Relaxed structures: In0.5625Ga0.4375As/In0.75Al0.125Ga0.125As on InAs(001)

Each layer is strained to the substrate's lattice, and an alloy is one quasirandom cell.

A superlattice of the two layers (Al3As48Ga15In30), relaxed in r2SCAN:
96
Lattice="8.6069 0 0 0 8.6069 0 0 0 34.6542" pbc="T T T"
In 8.57 4.338 0.647
Ga 4.344 4.346 0.731
In 8.564 8.566 0.715
In 4.339 8.577 0.781
As 2.23 4.413 2.051
As 6.381 4.307 2.165
As 2.133 8.499 2.224
As 6.468 0.011 2.335
Ga 2.164 6.395 3.533
In 2.157 2.21 3.551
Ga 6.441 2.218 3.58
Ga 6.444 6.405 3.554
As 0.001 6.351 4.856
As 4.302 6.363 4.874
As 4.404 2.251 4.984
As 8.499 2.26 4.966
Ga 4.337 4.345 6.325
Ga 8.569 4.344 6.317
In 8.567 8.572 6.348
In 4.337 8.573 6.35
As 2.148 4.309 7.594
As 6.457 4.41 7.709
As 2.157 0.009 7.804
As 6.443 8.501 7.917
In 2.167 2.225 9.226
In 6.446 2.214 9.236
In 2.163 6.395 9.218
Ga 6.444 6.392 9.226
As 8.499 6.425 10.613
As 0.005 2.167 10.73
As 4.411 6.334 10.664
As 4.305 2.275 10.78
In 4.34 8.572 12.114
Ga 4.347 4.343 12.161
In 8.573 4.336 12.211
In 8.564 8.562 12.171
As 2.277 4.408 13.549
As 2.177 8.498 13.609
As 6.421 0.002 13.723
As 6.336 4.305 13.662
In 2.219 2.167 14.997
Ga 6.386 2.169 15.018
Ga 2.224 6.436 14.974
Ga 6.394 6.44 15.003
As 0.01 6.43 16.19
As 8.5 2.168 16.299
As 4.304 6.459 16.423
As 4.412 2.149 16.53
In 8.572 8.566 17.734
Ga 4.341 4.339 17.804
In 8.575 4.339 17.778
Al 4.335 8.574 17.812
As 2.235 0.01 19.126
As 2.246 4.29 19.144
As 6.37 8.49 19.235
As 6.365 4.411 19.253
In 2.176 6.457 20.641
In 2.184 2.146 20.688
In 6.427 2.144 20.656
Ga 6.418 6.454 20.673
As 8.508 6.452 22.047
As 4.392 6.456 22.099
As 4.324 2.146 22.221
As 8.59 2.149 22.167
In 4.341 4.34 23.67
In 8.563 4.339 23.655
In 4.34 8.565 23.674
In 8.562 8.565 23.655
As 2.154 4.31 25.135
As 2.154 8.597 25.132
As 6.447 4.405 25.256
As 6.445 8.5 25.254
In 2.196 2.149 26.662
In 6.426 2.149 26.664
In 2.189 6.455 26.655
Al 6.428 6.454 26.663
As 8.509 6.464 28
As 8.605 2.141 28.119
As 4.406 6.461 28.148
As 4.324 2.149 28.265
Ga 4.342 4.342 29.539
In 8.573 4.342 29.545
Al 4.334 8.573 29.543
In 8.568 8.566 29.584
As 2.258 4.324 30.889
As 2.274 8.588 30.913
As 6.351 4.388 31.005
As 6.322 8.515 31.03
In 2.223 2.165 32.413
In 2.213 6.445 32.445
Ga 6.382 6.44 32.419
In 6.388 2.159 32.462
As 8.488 6.469 33.749
As 0.014 2.132 33.863
As 4.416 6.374 33.942
As 4.293 2.245 34.056
